Relaxed structures: I-42d AgAlTe2(101) on R-3m NaYS2(10-14)

4 cells of AgAlTe2(101) on 5 of NaYS2(10-14), with [13-1] along [04-4-1]; the film is strained by −3.7% and −4.7% in the plane and +4.5% along its normal. The learned potential PET-MAD placed the film on the substrate, for up to three pairs of terminations. DFT then relaxed up to 6 Å on each side of the interface, with the rest of the substrate held and the rest of the film rigid, and the same atoms of each slab alone.

The interface (32 Ag, 32 Al, 35 Na, 70 S, 64 Te and 35 Y atoms), relaxed in r2SCAN+rVV10:
268
Lattice="-7.9174 7.9919 0 -11.8761 -7.9919 0 0 0 56" pbc="T T F"
S -17.812 -1.646 7.08
S -13.853 -1.646 7.08
S -9.894 -1.646 7.08
S -5.935 -1.646 7.08
S -9.894 6.346 7.08
Na -15.832 -3.744 7.201
Na -11.873 -3.744 7.201
Na -7.914 -3.744 7.201
Na -11.873 4.247 7.201
Na -7.914 4.247 7.201
S -13.855 -5.939 7.278
S -9.896 -5.939 7.278
S -13.855 2.053 7.278
S -9.896 2.053 7.278
S -5.938 2.053 7.278
Y -11.874 -7.866 7.364
Y -15.833 0.126 7.364
Y -11.874 0.126 7.364
Y -7.916 0.126 7.364
Y -3.957 0.126 7.364
S -11.876 -7.7 10.004
Y -13.855 -5.782 10.009
Y -9.897 -5.782 10.009
Na -17.816 -1.823 9.997
Na -13.857 -1.823 9.997
Na -9.898 -1.823 9.997
Na -5.94 -1.823 9.997
S -15.835 0.292 10.004
S -11.876 0.292 10.004
S -7.917 0.292 10.004
S -3.959 0.292 10.004
Y -13.855 2.21 10.009
Y -9.897 2.21 10.009
Y -5.938 2.21 10.009
Na -9.898 6.169 9.997
S -15.836 -3.907 10.099
S -11.877 -3.907 10.099
S -7.918 -3.907 10.099
S -11.877 4.085 10.099
S -7.919 4.085 10.099
Na -11.876 -7.844 12.84
S -13.855 -5.744 12.77
S -9.897 -5.744 12.77
Y -15.835 -3.848 12.84
Y -11.876 -3.848 12.84
Y -7.917 -3.848 12.84
Na -15.835 0.148 12.84
Na -11.876 0.148 12.84
Na -7.917 0.148 12.84
Na -3.959 0.148 12.84
S -13.855 2.248 12.77
S -9.897 2.248 12.77
S -5.938 2.248 12.77
Y -11.876 4.144 12.84
Y -7.917 4.144 12.84
S -17.814 -1.951 12.911
S -13.855 -1.951 12.911
S -9.897 -1.951 12.911
S -5.938 -1.951 12.911
S -9.897 6.041 12.911
S -15.835 -3.783 15.582
S -11.876 -3.783 15.582
S -7.917 -3.783 15.582
S -11.876 4.208 15.582
S -7.917 4.208 15.582
S -11.876 -7.982 15.723
Na -13.855 -5.883 15.653
Na -9.897 -5.883 15.653
Y -17.814 -1.887 15.653
Y -13.855 -1.887 15.653
Y -9.897 -1.887 15.653
Y -5.938 -1.887 15.653
S -15.835 0.01 15.723
S -11.876 0.01 15.723
S -7.917 0.01 15.723
S -3.959 0.01 15.723
Na -13.855 2.109 15.653
Na -9.897 2.109 15.653
Na -5.938 2.109 15.653
Y -9.897 6.105 15.653
S -17.814 -1.822 18.394
S -13.855 -1.822 18.394
S -9.897 -1.822 18.394
S -5.938 -1.822 18.394
S -9.897 6.169 18.394
Y -11.876 -7.918 18.465
S -9.897 -6.021 18.536
Na -15.835 -3.922 18.465
Na -11.876 -3.922 18.465
Na -7.917 -3.922 18.465
Y -15.835 0.074 18.465
Y -11.876 0.074 18.465
Y -7.917 0.074 18.465
Y -3.959 0.074 18.465
S -13.855 1.971 18.536
S -9.897 1.971 18.536
S -5.938 1.971 18.536
S -1.979 1.971 18.536
Na -11.876 4.07 18.465
Na -7.917 4.07 18.465
S -11.893 -7.873 21.206
Na -17.822 -1.952 21.227
Na -13.824 -1.984 21.205
Na -9.909 -1.981 21.17
S -15.835 0.109 21.196
S -11.847 0.133 21.202
S -7.935 0.128 21.235
S -3.965 0.139 21.208
S -11.898 3.928 21.247
Y -13.871 -5.973 21.281
Y -9.901 -5.992 21.309
Na -5.975 -1.963 21.297
Y -13.861 2 21.276
Y -9.89 2.035 21.271
Y -5.935 2.025 21.342
Na -9.885 6.023 21.262
S -11.847 -4.087 21.39
S -7.952 -4.076 21.391
S -7.877 3.942 21.433
S -3.985 3.942 21.356
S -13.739 -2.135 23.884
Y -11.906 4.107 23.878
S -9.927 -5.95 23.99
S -13.925 -5.909 24.018
S -13.783 2.099 23.979
S -9.969 2.158 23.96
S -9.883 5.805 24.037
Y -11.961 -4.093 24.101
Y -7.869 -4.097 24.122
Y -15.746 -3.924 24.071
S -6.008 -2.166 24.119
Na -15.701 -0.018 24.093
S -5.912 2.197 24.084
Na -3.979 -0.099 24.182
Na -7.825 -0.005 24.237
Na -0.09 -0.016 24.16
Y -7.996 3.984 24.157
Na -11.896 -0.047 24.299
S -17.79 -1.969 24.699
S -10.012 -2.428 25.148
Te -15.102 -3.013 26.972
Al -17.464 -2.047 26.988
Te -7.713 -4.605 27.133
Te -2.05 -0.468 27.121
Te -9.085 1.022 27.052
Al -10.012 -3.409 27.213
Te -11.914 -5.219 27.593
Te -7.452 4.272 27.646
Te -13.213 0.252 27.662
Te -6.016 -1.393 27.935
Al -11.168 1.634 28.328
Al -4.081 0.154 28.451
Al -15.316 1.404 28.731
Al -9.348 5.639 28.778
Al -13.968 -4.243 28.914
Al -8.138 -0.34 29.001
Te -17.223 -0.312 29.065
Te -11.25 3.937 29.439
Te -9.945 -2.116 29.492
Te -4.055 2.257 29.808
Ag -11.306 -6.579 30.01
Ag -12.135 -0.557 30.045
Ag -6.573 3.414 30.075
Ag -5.731 -2.805 30.287
Te -14.982 2.864 30.906
Te -8.872 7.088 30.932
Te -13.793 -2.702 31.017
Te -7.942 1.202 31.065
Ag -16.277 -1.47 31.472
Ag -3.27 0.379 31.632
Ag -10.321 2.504 31.586
Ag -9.219 -3.584 31.667
Te -11.048 -5.431 32.575
Te -5.11 -1.435 32.575
Te -12.037 0.563 32.575
Te -6.099 4.559 32.575
Al -13.229 -4.18 33.137
Al -7.291 -0.184 33.137
Al -14.219 1.814 33.137
Al -8.281 5.81 33.137
Te -9.028 -1.938 33.885
Te -15.955 0.06 33.885
Te -3.09 2.058 33.885
Te -10.017 4.056 33.885
Al -10.213 -6.774 34.649
Al -4.275 -2.778 34.649
Al -11.203 -0.78 34.649
Al -5.265 3.216 34.649
Te -12.866 -2.657 35.223
Te -6.928 1.339 35.223
Te -13.856 3.337 35.223
Te -7.918 7.332 35.223
Ag -8.164 -3.307 36.104
Ag -15.091 -1.309 36.104
Ag -2.225 0.689 36.104
Ag -9.153 2.686 36.104
Te -9.835 -5.37 36.821
Te -3.897 -1.374 36.821
Te -10.825 0.623 36.821
Te -4.887 4.619 36.821
Ag -12.089 -3.96 37.515
Ag -6.151 0.036 37.515
Ag -13.078 2.034 37.515
Ag -7.14 6.03 37.515
Te -13.843 -5.865 38.435
Te -7.905 -1.869 38.435
Te -14.832 0.129 38.435
Te -8.894 4.125 38.435
Al -10.086 -0.618 38.997
Al -17.014 1.38 38.997
Al -4.148 3.378 38.997
Al -11.076 5.376 38.997
Te -11.823 -2.372 39.745
Te -18.75 -0.374 39.745
Te -5.885 1.624 39.745
Te -12.813 3.622 39.745
Al -7.07 -3.212 40.509
Al -13.998 -1.214 40.509
Al -1.132 0.784 40.509
Al -8.06 2.782 40.509
Te -8.733 -5.089 41.083
Te -15.661 -3.091 41.083
Te -2.795 -1.093 41.083
Te -9.723 0.904 41.083
Ag -10.959 -3.741 41.964
Ag -17.887 -1.743 41.964
Ag -5.021 0.254 41.964
Ag -11.948 2.252 41.964
Te -12.63 -5.804 42.681
Te -6.693 -1.809 42.681
Te -13.62 0.189 42.681
Te -7.682 4.185 42.681
Ag -14.884 -4.394 43.374
Ag -8.946 -0.398 43.374
Ag -15.874 1.6 43.374
Ag -9.935 5.596 43.374
Te -10.699 -2.318 44.333
Te -17.627 -0.32 44.333
Te -4.761 1.678 44.333
Te -11.689 3.676 44.333
Al -11.908 -7.074 44.837
Al -5.97 -3.078 44.837
Al -12.898 -1.08 44.837
Al -6.96 2.916 44.837
Te -7.762 -4.809 45.607
Te -14.69 -2.811 45.607
Te -1.824 -0.813 45.607
Te -8.752 1.185 45.607
Al -9.902 -3.593 46.498
Al -16.829 -1.595 46.498
Al -3.964 0.403 46.498
Al -10.891 2.401 46.498
Te -11.769 -5.408 46.839
Te -5.831 -1.412 46.839
Te -12.759 0.586 46.839
Te -6.821 4.582 46.839
Ag -14.419 -4.745 47.5
Ag -8.481 -0.749 47.5
Ag -15.409 1.249 47.5
Ag -9.471 5.245 47.5
Ag -11.272 -1.172 48.104
Ag -18.2 0.826 48.104
Ag -5.334 2.824 48.104
Ag -12.261 4.822 48.104
Te -9.437 -2.836 48.936
Te -16.364 -0.838 48.936
Te -3.498 1.16 48.936
Te -10.426 3.158 48.936

The strained slab of I-42d AgAlTe2(101) alone (32 Ag, 32 Al and 64 Te atoms), relaxed in r2SCAN+rVV10:
128
Lattice="-7.9174 7.9919 0 -11.8761 -7.9919 0 0 0 35.84" pbc="T T F"
Te -8.13 -4.909 6.832
Te -15.059 -2.914 6.831
Te -2.193 -0.913 6.832
Te -9.122 1.082 6.832
Te -12.182 -5.602 7.777
Te -6.244 -1.607 7.777
Te -13.175 0.388 7.775
Te -7.236 4.385 7.775
Al -10.147 -4.118 8.108
Al -17.076 -2.123 8.108
Al -4.209 -0.122 8.109
Al -11.14 1.872 8.108
Al -14.201 -4.329 8.812
Al -8.263 -0.334 8.813
Al -15.193 1.661 8.811
Al -9.255 5.657 8.811
Te -10.081 -2.059 9.607
Te -17.012 -0.063 9.605
Te -4.143 1.937 9.607
Te -11.074 3.932 9.605
Ag -11.437 -6.646 10.191
Ag -5.498 -2.65 10.191
Ag -12.422 -0.649 10.188
Ag -6.485 3.347 10.188
Te -13.886 -2.903 11.002
Te -7.948 1.093 11.002
Te -14.878 3.088 11.001
Te -8.94 7.083 11.001
Ag -9.245 -3.576 11.734
Ag -16.173 -1.577 11.733
Ag -3.307 0.42 11.734
Ag -10.235 2.419 11.733
Te -11.082 -5.42 12.642
Te -5.144 -1.424 12.642
Te -12.072 0.574 12.642
Te -6.133 4.57 12.642
Al -13.263 -4.169 13.204
Al -7.325 -0.173 13.204
Al -14.253 1.825 13.204
Al -8.315 5.821 13.204
Te -9.062 -1.927 13.952
Te -15.99 0.071 13.952
Te -3.124 2.069 13.952
Te -10.052 4.067 13.952
Al -10.247 -6.763 14.716
Al -4.309 -2.767 14.716
Al -11.237 -0.769 14.716
Al -5.299 3.227 14.716
Te -12.9 -2.647 15.29
Te -6.962 1.349 15.29
Te -13.89 3.347 15.29
Te -7.952 7.343 15.29
Ag -8.198 -3.297 16.171
Ag -15.126 -1.299 16.171
Ag -2.26 0.699 16.171
Ag -9.187 2.697 16.171
Te -9.87 -5.36 16.888
Te -3.932 -1.364 16.888
Te -10.859 0.634 16.888
Te -4.921 4.63 16.888
Ag -12.123 -3.95 17.581
Ag -6.185 0.046 17.581
Ag -13.113 2.044 17.581
Ag -7.174 6.04 17.581
Te -13.877 -5.854 18.502
Te -7.939 -1.858 18.502
Te -14.867 0.14 18.502
Te -8.929 4.135 18.502
Al -10.121 -0.607 19.063
Al -17.048 1.391 19.063
Al -4.182 3.389 19.063
Al -11.11 5.387 19.063
Te -11.857 -2.361 19.812
Te -18.785 -0.363 19.812
Te -5.919 1.635 19.812
Te -12.847 3.633 19.812
Al -7.105 -3.201 20.576
Al -14.032 -1.203 20.576
Al -1.166 0.795 20.576
Al -8.094 2.793 20.576
Te -8.768 -5.079 21.15
Te -15.695 -3.081 21.15
Te -2.829 -1.083 21.15
Te -9.757 0.915 21.15
Ag -10.993 -3.731 22.031
Ag -17.921 -1.733 22.031
Ag -5.055 0.265 22.031
Ag -11.983 2.263 22.031
Te -12.665 -5.794 22.748
Te -6.727 -1.798 22.748
Te -13.654 0.2 22.748
Te -7.716 4.196 22.748
Ag -14.918 -4.384 23.441
Ag -8.98 -0.388 23.441
Ag -15.908 1.61 23.441
Ag -9.97 5.606 23.441
Te -10.733 -2.307 24.399
Te -17.661 -0.309 24.399
Te -4.795 1.689 24.399
Te -11.723 3.687 24.399
Al -11.942 -7.063 24.904
Al -6.004 -3.067 24.904
Al -12.932 -1.069 24.904
Al -6.994 2.926 24.904
Te -7.796 -4.798 25.674
Te -14.724 -2.8 25.674
Te -1.858 -0.802 25.674
Te -8.786 1.196 25.674
Al -9.936 -3.582 26.565
Al -16.864 -1.584 26.565
Al -3.998 0.414 26.565
Al -10.926 2.412 26.565
Te -11.803 -5.397 26.906
Te -5.865 -1.401 26.906
Te -12.793 0.596 26.906
Te -6.855 4.592 26.906
Ag -14.453 -4.734 27.567
Ag -8.515 -0.738 27.567
Ag -15.443 1.26 27.567
Ag -9.505 5.256 27.567
Ag -11.306 -1.161 28.171
Ag -18.234 0.837 28.171
Ag -5.368 2.834 28.171
Ag -12.296 4.832 28.171
Te -9.471 -2.825 29.003
Te -16.398 -0.827 29.003
Te -3.533 1.171 29.003
Te -10.46 3.169 29.003

The interface (32 Ag, 32 Al, 35 Na, 70 S, 64 Te and 35 Y atoms), relaxed in r2SCAN+rVV10:
268
Lattice="-7.9174 7.9919 0 -11.8761 -7.9919 0 0 0 56" pbc="T T F"
S -17.812 -1.646 7.133
S -13.853 -1.646 7.133
S -9.894 -1.646 7.133
S -5.935 -1.646 7.133
S -9.894 6.346 7.133
S -13.855 -5.939 7.332
S -9.896 -5.939 7.332
Na -15.832 -3.744 7.254
Na -11.873 -3.744 7.254
Na -7.914 -3.744 7.254
S -13.855 2.053 7.332
S -9.896 2.053 7.332
S -5.938 2.053 7.332
Na -11.873 4.247 7.254
Na -7.914 4.247 7.254
Y -11.874 -7.866 7.417
Y -15.833 0.126 7.417
Y -11.874 0.126 7.417
Y -7.916 0.126 7.417
Y -3.957 0.126 7.417
S -11.876 -7.7 10.057
Y -13.855 -5.782 10.062
Y -9.897 -5.782 10.062
Na -17.816 -1.823 10.051
Na -13.857 -1.823 10.051
Na -9.898 -1.823 10.051
Na -5.94 -1.823 10.051
S -15.835 0.292 10.057
S -11.876 0.292 10.057
S -7.917 0.292 10.057
S -3.959 0.292 10.057
Y -13.855 2.21 10.062
Y -9.897 2.21 10.062
Y -5.938 2.21 10.062
Na -9.898 6.169 10.051
S -15.836 -3.907 10.152
S -11.877 -3.907 10.152
S -7.918 -3.907 10.152
S -11.877 4.085 10.152
S -7.919 4.085 10.152
S -13.855 -5.744 12.823
S -9.897 -5.744 12.823
S -13.855 2.248 12.823
S -9.897 2.248 12.823
S -5.938 2.248 12.823
Na -11.876 -7.844 12.894
Y -15.835 -3.848 12.894
Y -11.876 -3.848 12.894
Y -7.917 -3.848 12.894
Na -15.835 0.148 12.894
Na -11.876 0.148 12.894
Na -7.917 0.148 12.894
Na -3.959 0.148 12.894
Y -11.876 4.144 12.894
Y -7.917 4.144 12.894
S -17.814 -1.951 12.965
S -13.855 -1.951 12.965
S -9.897 -1.951 12.965
S -5.938 -1.951 12.965
S -9.897 6.041 12.965
S -15.835 -3.783 15.635
S -11.876 -3.783 15.635
S -7.917 -3.783 15.635
S -11.876 4.208 15.635
S -7.917 4.208 15.635
Na -13.855 -5.883 15.706
Na -9.897 -5.883 15.706
Y -17.814 -1.887 15.706
Y -13.855 -1.887 15.706
Y -9.897 -1.887 15.706
Y -5.938 -1.887 15.706
Na -13.855 2.109 15.706
Na -9.897 2.109 15.706
Na -5.938 2.109 15.706
Y -9.897 6.105 15.706
S -11.876 -7.982 15.777
S -15.835 0.01 15.777
S -11.876 0.01 15.777
S -7.917 0.01 15.777
S -3.959 0.01 15.777
S -17.814 -1.822 18.448
S -13.855 -1.822 18.448
S -9.897 -1.822 18.448
S -5.938 -1.822 18.448
S -9.897 6.169 18.448
Y -11.876 -7.918 18.518
Na -15.835 -3.922 18.518
Na -11.876 -3.922 18.518
Na -7.917 -3.922 18.518
Y -15.835 0.074 18.518
Y -11.876 0.074 18.518
Y -7.917 0.074 18.518
Y -3.959 0.074 18.518
Na -11.876 4.07 18.518
Na -7.917 4.07 18.518
S -9.897 -6.021 18.589
S -13.855 1.971 18.589
S -9.897 1.971 18.589
S -5.938 1.971 18.589
S -1.979 1.971 18.589
S -11.866 -7.867 21.241
Na -5.939 -1.986 21.159
S -3.955 0.131 21.224
Y -13.855 -5.979 21.33
Y -9.874 -5.975 21.348
Na -13.838 -1.998 21.346
Na -9.914 -1.987 21.338
S -15.8 0.123 21.257
S -11.883 0.122 21.272
S -7.95 0.119 21.262
Y -13.86 2.034 21.328
Y -5.959 2 21.341
S -7.936 -4.063 21.4
Na -17.807 -1.975 21.375
Y -9.889 2.015 21.375
S -11.844 3.908 21.402
S -3.968 3.922 21.366
Na -9.885 6.043 21.372
S -11.853 -4.087 21.518
S -7.933 3.913 21.45
S -5.957 -2.099 23.77
S -9.758 -5.92 24.031
Na -19.636 -0.063 24.026
S -2.076 2.042 24.009
S -5.929 2.076 24.038
Y -3.988 3.977 24.022
Y -7.871 -3.908 24.119
Na -11.866 -0.125 24.103
Na -4.03 -0.061 24.113
S -13.858 2.133 24.076
Y -11.918 4.124 24.08
S -13.818 -2.274 24.247
Na -15.801 -0.096 24.201
S -9.96 2.128 24.154
Y -7.86 4.059 24.189
Y -11.861 -4.205 24.252
Na -7.888 -0.056 24.263
S -5.883 5.838 24.269
S -9.883 5.896 24.391
S -9.955 -2.287 24.743
Ag -1.441 -0.785 26.478
Ag -13.695 2.549 26.631
Ag -13.776 -2.457 26.734
Te -11.959 -6.442 26.911
Ag -10.055 1.721 26.903
Te -5.938 -2.648 26.987
Te -12.418 -0.043 27.148
Te -7.543 3.125 27.149
Ag -10.526 -2.359 27.252
Ag -11.737 3.961 28.041
Ag -17.879 0.23 28.126
Ag -5.173 2.261 28.123
Te -14.831 -4.141 28.585
Te -8.781 -0.445 28.667
Te -15.692 1.799 28.659
Te -9.896 5.859 28.807
Al -12.623 -5.483 29.205
Al -6.587 -1.696 29.313
Al -7.783 4.463 29.318
Al -13.518 0.569 29.399
Te -10.879 -3.624 29.806
Te -17.854 -1.76 29.968
Te -4.964 0.255 29.984
Te -11.699 2.252 30.162
Al -8.735 -4.856 30.72
Al -9.503 0.982 30.717
Al -15.632 -2.84 30.757
Al -2.753 -0.751 30.854
Te -12.865 -6.935 31.346
Te -6.976 -3.106 31.442
Te -13.887 -1.053 31.382
Te -7.954 2.939 31.399
Ag -11.602 -2.338 32.238
Ag -18.53 -0.34 32.238
Ag -5.664 1.658 32.238
Ag -12.592 3.656 32.238
Te -9.931 -0.275 32.955
Te -16.858 1.723 32.955
Te -3.993 3.721 32.955
Te -10.92 5.719 32.955
Ag -13.615 -5.681 33.648
Ag -7.677 -1.685 33.648
Ag -14.605 0.313 33.648
Ag -8.667 4.309 33.648
Te -11.861 -3.776 34.569
Te -5.923 0.22 34.569
Te -12.851 2.218 34.569
Te -6.913 6.214 34.569
Al -9.68 -5.027 35.13
Al -16.607 -3.029 35.13
Al -3.742 -1.031 35.13
Al -10.669 0.967 35.13
Te -7.943 -3.273 35.879
Te -14.871 -1.275 35.879
Te -2.005 0.723 35.879
Te -8.933 2.721 35.879
Al -12.696 -2.433 36.643
Al -6.758 1.563 36.643
Al -13.685 3.561 36.643
Al -7.747 7.556 36.643
Te -10.043 -6.55 37.217
Te -4.105 -2.554 37.217
Te -11.033 -0.556 37.217
Te -5.095 3.44 37.217
Ag -8.807 -1.904 38.098
Ag -15.735 0.094 38.098
Ag -2.869 2.092 38.098
Ag -9.797 4.09 38.098
Te -13.074 -3.837 38.815
Te -7.136 0.16 38.815
Te -14.063 2.157 38.815
Te -8.125 6.153 38.815
Ag -10.82 -5.247 39.508
Ag -4.882 -1.251 39.508
Ag -11.81 0.747 39.508
Ag -5.872 4.743 39.508
Te -9.066 -3.342 40.428
Te -15.994 -1.344 40.428
Te -3.128 0.654 40.428
Te -10.056 2.652 40.428
Al -6.885 -4.593 40.99
Al -13.812 -2.595 40.99
Al -0.947 -0.597 40.99
Al -7.874 1.401 40.99
Te -11.086 -6.835 41.739
Te -5.148 -2.839 41.739
Te -12.076 -0.841 41.739
Te -6.138 3.155 41.739
Al -9.9 -1.999 42.502
Al -16.828 -0.001 42.502
Al -3.962 1.997 42.502
Al -10.89 3.995 42.502
Te -14.176 -4.117 43.077
Te -8.237 -0.121 43.077
Te -15.165 1.876 43.077
Te -9.227 5.872 43.077
Ag -11.874 -5.358 43.93
Ag -5.936 -1.362 43.93
Ag -12.863 0.636 43.93
Ag -6.925 4.632 43.93
Te -10.135 -3.371 44.703
Te -17.062 -1.373 44.703
Te -4.197 0.625 44.703
Te -11.124 2.623 44.703
Ag -8.037 -5.027 45.482
Ag -14.965 -3.029 45.482
Ag -2.099 -1.031 45.482
Ag -9.027 0.967 45.482
Te -12.137 -7.015 46.114
Te -6.199 -3.019 46.114
Te -13.127 -1.021 46.114
Te -7.189 2.975 46.114
Al -10.861 -2.107 46.905
Al -17.789 -0.109 46.905
Al -4.923 1.889 46.905
Al -11.851 3.887 46.905
Al -12.873 -5.094 47.615
Al -6.935 -1.098 47.615
Al -13.863 0.9 47.615
Al -7.925 4.896 47.615
Te -15.258 -4.268 47.922
Te -9.32 -0.272 47.922
Te -16.248 1.726 47.922
Te -10.31 5.722 47.922
Te -11.175 -3.737 48.882
Te -5.237 0.259 48.882
Te -12.165 2.257 48.882
Te -6.227 6.253 48.882

The strained slab of I-42d AgAlTe2(101) alone (32 Ag, 32 Al and 64 Te atoms), relaxed in r2SCAN+rVV10:
128
Lattice="-7.9174 7.9919 0 -11.8761 -7.9919 0 0 0 35.84" pbc="T T F"
Te -11.817 -6.104 6.828
Te -5.879 -2.107 6.828
Te -12.806 -0.11 6.827
Te -6.868 3.886 6.828
Ag -1.17 -0.257 7.65
Ag -7.107 -4.253 7.65
Ag -14.035 -2.255 7.65
Ag -8.097 1.74 7.65
Ag -11.238 -1.814 8.247
Ag -18.166 0.184 8.247
Ag -5.301 2.182 8.247
Ag -12.228 4.18 8.247
Te -14.854 -4.385 8.937
Te -8.916 -0.389 8.937
Te -15.844 1.609 8.937
Te -9.906 5.605 8.937
Al -12.511 -5.545 9.268
Al -6.573 -1.549 9.268
Al -13.501 0.449 9.268
Al -7.563 4.445 9.268
Te -10.842 -3.734 10.144
Te -17.77 -1.736 10.144
Te -4.904 0.262 10.144
Te -11.832 2.26 10.144
Al -8.611 -4.845 10.933
Al -15.539 -2.847 10.933
Al -2.673 -0.849 10.933
Al -9.601 1.149 10.933
Te -12.844 -6.987 11.448
Te -6.906 -2.991 11.448
Te -13.834 -0.993 11.448
Te -7.896 3.003 11.448
Ag -11.592 -2.34 12.369
Ag -18.52 -0.342 12.369
Ag -5.654 1.656 12.369
Ag -12.582 3.653 12.369
Te -9.921 -0.277 13.086
Te -16.848 1.721 13.086
Te -3.983 3.719 13.086
Te -10.91 5.716 13.086
Ag -13.605 -5.684 13.779
Ag -7.667 -1.688 13.779
Ag -14.595 0.31 13.779
Ag -8.657 4.306 13.779
Te -11.851 -3.779 14.7
Te -5.913 0.217 14.7
Te -12.841 2.215 14.7
Te -6.903 6.211 14.7
Al -9.67 -5.03 15.261
Al -16.597 -3.032 15.261
Al -3.732 -1.034 15.261
Al -10.659 0.964 15.261
Te -7.933 -3.276 16.01
Te -14.861 -1.278 16.01
Te -1.995 0.72 16.01
Te -8.923 2.718 16.01
Al -12.686 -2.436 16.774
Al -6.748 1.56 16.774
Al -13.675 3.558 16.774
Al -7.737 7.554 16.774
Te -10.033 -6.552 17.348
Te -4.095 -2.556 17.348
Te -11.023 -0.558 17.348
Te -5.085 3.437 17.348
Ag -8.797 -1.906 18.229
Ag -15.725 0.092 18.229
Ag -2.859 2.09 18.229
Ag -9.787 4.088 18.229
Te -13.063 -3.839 18.946
Te -7.126 0.157 18.946
Te -14.053 2.155 18.946
Te -8.115 6.151 18.946
Ag -10.81 -5.25 19.639
Ag -4.872 -1.254 19.639
Ag -11.8 0.744 19.639
Ag -5.862 4.74 19.639
Te -9.056 -3.345 20.559
Te -15.984 -1.347 20.559
Te -3.118 0.651 20.559
Te -10.046 2.649 20.559
Al -6.875 -4.596 21.121
Al -13.802 -2.598 21.121
Al -0.937 -0.6 21.121
Al -7.864 1.398 21.121
Te -11.076 -6.838 21.869
Te -5.138 -2.842 21.869
Te -12.066 -0.844 21.869
Te -6.128 3.152 21.869
Al -9.89 -2.002 22.634
Al -16.818 -0.004 22.634
Al -3.953 1.994 22.634
Al -10.88 3.992 22.634
Te -14.165 -4.12 23.208
Te -8.227 -0.124 23.208
Te -15.155 1.874 23.208
Te -9.217 5.87 23.208
Ag -11.864 -5.36 24.061
Ag -5.926 -1.365 24.061
Ag -12.853 0.633 24.061
Ag -6.915 4.629 24.061
Te -10.125 -3.373 24.834
Te -17.052 -1.375 24.834
Te -4.187 0.623 24.834
Te -11.114 2.621 24.834
Ag -8.027 -5.029 25.613
Ag -14.955 -3.031 25.613
Ag -2.089 -1.033 25.613
Ag -9.017 0.965 25.613
Te -12.127 -7.018 26.244
Te -6.189 -3.022 26.244
Te -13.117 -1.024 26.244
Te -7.179 2.972 26.244
Al -10.851 -2.11 27.036
Al -17.779 -0.112 27.036
Al -4.913 1.886 27.036
Al -11.841 3.884 27.036
Al -12.863 -5.097 27.747
Al -6.925 -1.101 27.747
Al -13.853 0.897 27.747
Al -7.915 4.893 27.747
Te -15.248 -4.271 28.053
Te -9.31 -0.275 28.053
Te -16.238 1.723 28.053
Te -10.3 5.719 28.053
Te -11.165 -3.74 29.012
Te -5.227 0.256 29.012
Te -12.155 2.254 29.012
Te -6.217 6.25 29.012
